Relaxed structures: P63/mmc Nb2AlC(0001) on Pnma BeAl2O4(100)

6 cells of Nb2AlC(0001) on 2 of BeAl2O4(100), with [1-100] along [010]; the film is strained by +1.8% and −5.0% in the plane and +1.5% along its normal. The learned potential PET-MAD placed the film on the substrate, for up to three pairs of terminations. DFT then relaxed up to 6 Å on each side of the interface, with the rest of the substrate held and the rest of the film rigid, and the same atoms of each slab alone.

The interface (44 Al, 16 Be, 12 C, 24 Nb and 64 O atoms), relaxed in r2SCAN+rVV10:
160
Lattice="0 5.4603 0 -8.8292 0 0 0 0 44.8" pbc="T T F"
O -5.521 0.085 6.71
O -1.106 0.085 6.71
O -5.522 2.645 6.71
O -1.108 2.645 6.71
Al -6.339 4.096 6.726
Al -1.924 4.096 6.726
Be -6.275 1.365 7.281
Be -1.861 1.365 7.281
O -7.775 1.364 7.547
O -3.361 1.364 7.547
O -7.763 4.095 7.647
O -3.348 4.095 7.647
Al -8.785 0.066 8.258
Al -4.371 0.066 8.258
Al -8.785 2.663 8.257
Al -4.37 2.663 8.257
O -5.514 1.365 8.916
O -1.099 1.365 8.916
O -5.372 4.095 9.066
O -0.958 4.095 9.066
Be -6.912 4.094 9.289
Be -2.497 4.094 9.289
O -7.696 2.83 9.846
O -3.281 2.83 9.846
O -7.696 5.359 9.846
O -3.281 5.359 9.846
Al -6.632 1.364 10.395
Al -2.217 1.364 10.395
Al -4.44 4.095 10.838
Al -0.026 4.095 10.838
O -5.489 0.083 11.433
O -1.075 0.083 11.433
O -5.489 2.647 11.433
O -1.075 2.647 11.433
O -7.562 1.365 12.117
Be -4.706 1.365 12.094
O -3.148 1.365 12.117
Be -0.291 1.365 12.094
O -7.763 4.095 12.335
O -3.348 4.095 12.335
Al -6.622 0 12.965
Al -2.207 0 12.965
Al -6.622 2.73 12.965
Al -2.207 2.73 12.965
O -5.481 1.365 13.594
O -1.067 1.365 13.594
Be -8.538 4.095 13.836
O -5.681 4.095 13.812
Be -4.123 4.095 13.836
O -1.267 4.095 13.812
O -7.755 2.813 14.497
O -3.34 2.813 14.497
O -7.755 5.377 14.497
O -3.34 5.377 14.497
Al -8.807 1.365 15.098
Al -4.392 1.365 15.098
Al -6.6 4.095 15.521
Al -2.185 4.095 15.521
O -5.547 0.083 16.122
O -1.133 0.083 16.122
O -5.547 2.647 16.122
O -1.133 2.647 16.122
O -7.889 1.365 16.806
Be -6.331 1.365 16.782
O -3.474 1.365 16.806
Be -1.916 1.365 16.782
O -7.688 4.095 17.024
O -3.274 4.095 17.024
Al -4.415 0 17.653
Al 0 0 17.653
Al -4.415 2.73 17.653
Al 0 2.73 17.653
O -5.555 1.365 18.283
O -1.141 1.365 18.283
Be -6.913 4.095 18.524
O -5.355 4.095 18.501
Be -2.499 4.095 18.524
O -0.941 4.095 18.501
O -7.697 2.813 19.185
O -3.282 2.813 19.185
O -7.697 5.377 19.185
O -3.282 5.377 19.185
Al -6.646 1.369 19.782
Al -2.231 1.361 19.784
Al -4.427 4.095 20.22
Al -0.016 4.093 20.222
O -5.484 0.097 20.764
O -1.073 0.077 20.783
O -1.07 2.631 20.768
O -5.488 2.65 20.782
Be -4.702 1.369 21.39
Be -0.291 1.359 21.388
O -7.566 1.372 21.532
O -3.149 1.354 21.526
O -7.75 4.118 21.768
O -3.335 4.072 21.764
Al -2.184 2.753 22.338
Al -6.585 5.431 22.322
Al -6.568 2.793 22.369
Al -2.161 5.394 22.373
O -5.514 1.36 22.884
O -1.102 1.365 22.888
O -1.192 4.037 23.117
O -5.605 4.15 23.112
Be -8.502 4.1 23.336
Be -4.087 4.089 23.34
O -7.681 2.796 23.913
O -3.278 5.395 23.918
O -3.441 2.774 24.043
O -7.868 5.401 24.069
Al -4.38 1.27 24.196
Al -8.778 1.462 24.174
Nb -7.378 2.733 26.247
Nb -5.938 0.053 26.308
Nb -4.406 2.748 26.349
Nb -1.494 2.691 26.311
Nb -8.815 5.44 26.334
Nb -2.967 5.406 26.277
C -5.908 1.814 27.538
C -2.961 1.761 27.517
C -0.012 1.803 27.546
C -7.37 4.493 27.54
C -1.489 4.523 27.524
C -4.442 4.577 27.535
Nb -7.373 0.871 28.818
Nb -4.432 0.877 28.816
Nb -1.494 0.868 28.813
Nb -5.904 3.607 28.817
Nb -2.961 3.605 28.814
Nb -0.023 3.599 28.815
Al -7.376 2.634 31.079
Al -4.433 2.634 31.079
Al -1.489 2.634 31.079
Al -5.904 5.364 31.079
Al -2.961 5.364 31.079
Al -0.018 5.364 31.079
Nb -7.376 0.835 33.338
Nb -4.433 0.835 33.338
Nb -1.49 0.835 33.338
Nb -5.905 3.565 33.338
Nb -2.962 3.565 33.338
Nb -0.019 3.565 33.338
C -5.907 1.76 34.612
C -2.964 1.76 34.612
C -0.021 1.76 34.612
C -7.378 4.49 34.612
C -4.435 4.49 34.612
C -1.492 4.49 34.612
Nb -7.378 2.684 35.87
Nb -4.434 2.684 35.87
Nb -1.491 2.684 35.87
Nb -5.906 5.414 35.87
Nb -2.963 5.414 35.87
Nb -0.02 5.414 35.87
Al -7.375 0.888 38.116
Al -4.432 0.888 38.116
Al -1.489 0.888 38.116
Al -5.904 3.619 38.116
Al -2.961 3.619 38.116
Al -0.018 3.619 38.116

The strained slab of P63/mmc Nb2AlC(0001) alone (12 Al, 12 C and 24 Nb atoms), relaxed in r2SCAN+rVV10:
48
Lattice="0 5.4603 0 -8.8292 0 0 0 0 25.6" pbc="T T F"
Nb -6.094 0.031 6.884
Nb -3.151 0.031 6.884
Nb -0.208 0.031 6.884
Nb -7.566 2.761 6.884
Nb -4.623 2.761 6.884
Nb -1.68 2.761 6.884
C -6.094 1.849 8.103
C -3.151 1.849 8.103
C -0.208 1.849 8.103
C -7.566 4.579 8.103
C -4.623 4.579 8.103
C -1.68 4.579 8.103
Nb -7.566 0.932 9.385
Nb -4.623 0.932 9.385
Nb -1.68 0.932 9.385
Nb -6.094 3.662 9.385
Nb -3.151 3.662 9.385
Nb -0.208 3.662 9.385
Al -7.566 2.684 11.656
Al -4.622 2.684 11.656
Al -1.679 2.684 11.656
Al -6.094 5.414 11.656
Al -3.151 5.414 11.656
Al -0.208 5.414 11.656
Nb -7.566 0.884 13.915
Nb -4.623 0.884 13.915
Nb -1.68 0.884 13.915
Nb -6.095 3.614 13.915
Nb -3.152 3.614 13.915
Nb -0.209 3.614 13.915
C -6.097 1.809 15.189
C -3.154 1.809 15.189
C -0.21 1.809 15.189
C -7.568 4.539 15.189
C -4.625 4.539 15.189
C -1.682 4.539 15.189
Nb -6.096 0.003 16.448
Nb -3.153 0.003 16.448
Nb -0.21 0.003 16.448
Nb -7.567 2.733 16.448
Nb -4.624 2.733 16.448
Nb -1.681 2.733 16.448
Al -7.565 0.938 18.693
Al -4.622 0.938 18.693
Al -1.679 0.938 18.693
Al -6.094 3.668 18.693
Al -3.151 3.668 18.693
Al -0.207 3.668 18.693

The interface (44 Al, 16 Be, 12 C, 24 Nb and 64 O atoms), relaxed in r2SCAN+rVV10:
160
Lattice="0 5.4603 0 -8.8292 0 0 0 0 44.8" pbc="T T F"
O -5.521 0.085 6.802
O -1.106 0.085 6.802
O -5.522 2.645 6.803
O -1.108 2.645 6.803
Al -6.339 4.096 6.818
Al -1.924 4.096 6.818
Be -6.275 1.365 7.373
Be -1.861 1.365 7.373
O -7.775 1.364 7.639
O -3.361 1.364 7.639
O -7.763 4.095 7.74
O -3.348 4.095 7.74
Al -8.785 2.663 8.35
Al -4.37 2.663 8.35
Al -8.785 0.066 8.35
Al -4.371 0.066 8.35
O -5.514 1.365 9.008
O -1.099 1.365 9.008
O -5.372 4.095 9.159
O -0.958 4.095 9.159
Be -6.912 4.094 9.382
Be -2.497 4.094 9.382
O -7.696 2.83 9.938
O -3.281 2.83 9.938
O -7.696 5.359 9.938
O -3.281 5.359 9.938
Al -6.632 1.364 10.487
Al -2.217 1.364 10.487
Al -4.44 4.095 10.931
Al -0.026 4.095 10.931
O -5.489 0.083 11.525
O -1.075 0.083 11.525
O -5.489 2.647 11.525
O -1.075 2.647 11.525
O -7.562 1.365 12.21
Be -4.706 1.365 12.186
O -3.148 1.365 12.21
Be -0.291 1.365 12.186
O -7.763 4.095 12.428
O -3.348 4.095 12.428
Al -6.622 0 13.057
Al -2.207 0 13.057
Al -6.622 2.73 13.057
Al -2.207 2.73 13.057
O -5.481 1.365 13.686
O -1.067 1.365 13.686
Be -8.538 4.095 13.928
O -5.681 4.095 13.905
Be -4.123 4.095 13.928
O -1.267 4.095 13.905
O -7.755 2.813 14.589
O -3.34 2.813 14.589
O -7.755 5.377 14.589
O -3.34 5.377 14.589
Al -8.807 1.365 15.19
Al -4.392 1.365 15.19
Al -6.6 4.095 15.613
Al -2.185 4.095 15.613
O -5.547 0.083 16.214
O -1.133 0.083 16.214
O -5.547 2.647 16.214
O -1.133 2.647 16.214
O -7.889 1.365 16.898
Be -6.331 1.365 16.875
O -3.474 1.365 16.898
Be -1.916 1.365 16.875
O -7.688 4.095 17.116
O -3.274 4.095 17.116
Al -4.415 0 17.746
Al 0 0 17.746
Al -4.415 2.73 17.746
Al 0 2.73 17.746
O -5.555 1.365 18.375
O -1.141 1.365 18.375
Be -6.913 4.095 18.617
O -5.355 4.095 18.593
Be -2.499 4.095 18.617
O -0.941 4.095 18.593
O -7.697 2.813 19.278
O -3.282 2.813 19.278
O -7.697 5.377 19.278
O -3.282 5.377 19.278
Al -6.645 1.333 19.87
Al -2.233 1.397 19.863
Al -4.432 4.11 20.325
Al -0.015 4.078 20.32
O -1.037 0.121 20.819
O -5.459 2.608 20.836
O -5.53 0.06 20.895
O -1.111 2.669 20.883
Be -4.72 1.304 21.521
Be -0.304 1.425 21.513
O -7.581 1.374 21.626
O -3.168 1.352 21.615
O -7.798 4.026 21.906
O -3.376 4.163 21.886
Al -6.535 2.772 22.293
Al -2.116 5.409 22.262
Al -2.262 2.79 22.52
Al -6.673 5.4 22.539
O -5.558 1.356 23.017
O -1.148 1.367 22.984
O -5.695 4.02 23.228
O -1.284 4.169 23.215
Be -8.624 4.07 23.625
Be -4.229 4.107 23.701
O -3.366 2.755 24.028
O -7.794 5.423 24.043
Al -0.185 1.174 24.44
Al -4.586 1.558 24.471
O -8.283 2.802 24.588
O -3.938 5.357 24.693
Al -8.386 2.925 26.43
Al -1.144 0.232 26.549
Al -2.618 2.673 26.508
Al -4.008 5.295 26.539
Al -6.997 0.059 26.587
Al -5.485 2.613 26.592
Nb -1.101 3.737 28.634
Nb -8.449 1.013 28.732
Nb -2.587 0.977 28.738
Nb -6.971 3.712 28.698
Nb -4.041 3.677 28.748
Nb -5.503 0.944 28.776
C -6.978 1.918 29.996
C -4.04 1.905 30.03
C -1.102 1.926 29.97
C -8.461 4.643 29.962
C -5.513 4.618 30.018
C -2.557 4.632 29.985
Nb -1.091 0.116 31.249
Nb -8.46 2.855 31.237
Nb -6.993 0.11 31.26
Nb -4.033 0.1 31.273
Nb -5.518 2.835 31.276
Nb -2.554 2.847 31.254
Al -8.455 1.065 33.523
Al -5.512 1.065 33.523
Al -2.569 1.065 33.523
Al -6.983 3.795 33.523
Al -4.04 3.795 33.523
Al -1.097 3.795 33.523
Nb -6.979 0.128 35.78
Nb -4.036 0.128 35.78
Nb -1.093 0.128 35.78
Nb -8.451 2.858 35.78
Nb -5.508 2.858 35.78
Nb -2.565 2.858 35.78
C -6.981 1.926 37.083
C -4.038 1.926 37.083
C -1.095 1.926 37.083
C -8.453 4.657 37.083
C -5.51 4.657 37.083
C -2.567 4.657 37.083
Nb -8.453 0.997 38.268
Nb -5.51 0.997 38.268
Nb -2.566 0.997 38.268
Nb -6.981 3.727 38.268
Nb -4.038 3.727 38.268
Nb -1.095 3.727 38.268

The strained slab of P63/mmc Nb2AlC(0001) alone (12 Al, 12 C and 24 Nb atoms), relaxed in r2SCAN+rVV10:
48
Lattice="0 5.4603 0 -8.8292 0 0 0 0 25.6" pbc="T T F"
Al -6.931 0.004 6.891
Al -3.987 0.002 6.891
Al -1.044 0.004 6.891
Al -8.402 2.733 6.891
Al -5.46 2.734 6.891
Al -2.517 2.734 6.891
Nb -8.403 0.936 9.149
Nb -5.459 0.936 9.149
Nb -2.516 0.936 9.149
Nb -6.931 3.666 9.149
Nb -3.988 3.666 9.149
Nb -1.045 3.666 9.149
C -6.931 1.885 10.414
C -3.988 1.885 10.414
C -1.045 1.885 10.414
C -8.403 4.615 10.414
C -5.46 4.615 10.414
C -2.516 4.615 10.414
Nb -6.931 0.101 11.681
Nb -3.988 0.101 11.681
Nb -1.045 0.101 11.681
Nb -8.403 2.832 11.681
Nb -5.46 2.832 11.681
Nb -2.516 2.832 11.681
Al -8.404 1.044 13.947
Al -5.461 1.044 13.947
Al -2.518 1.044 13.947
Al -6.933 3.774 13.947
Al -3.99 3.774 13.947
Al -1.046 3.774 13.947
Nb -6.929 0.106 16.204
Nb -3.986 0.106 16.204
Nb -1.043 0.106 16.204
Nb -8.4 2.836 16.204
Nb -5.457 2.836 16.204
Nb -2.514 2.836 16.204
C -6.931 1.905 17.507
C -3.988 1.905 17.507
C -1.045 1.905 17.507
C -8.402 4.635 17.507
C -5.459 4.635 17.507
C -2.516 4.635 17.507
Nb -8.402 0.975 18.692
Nb -5.459 0.975 18.692
Nb -2.516 0.975 18.692
Nb -6.93 3.705 18.692
Nb -3.987 3.705 18.692
Nb -1.044 3.705 18.692
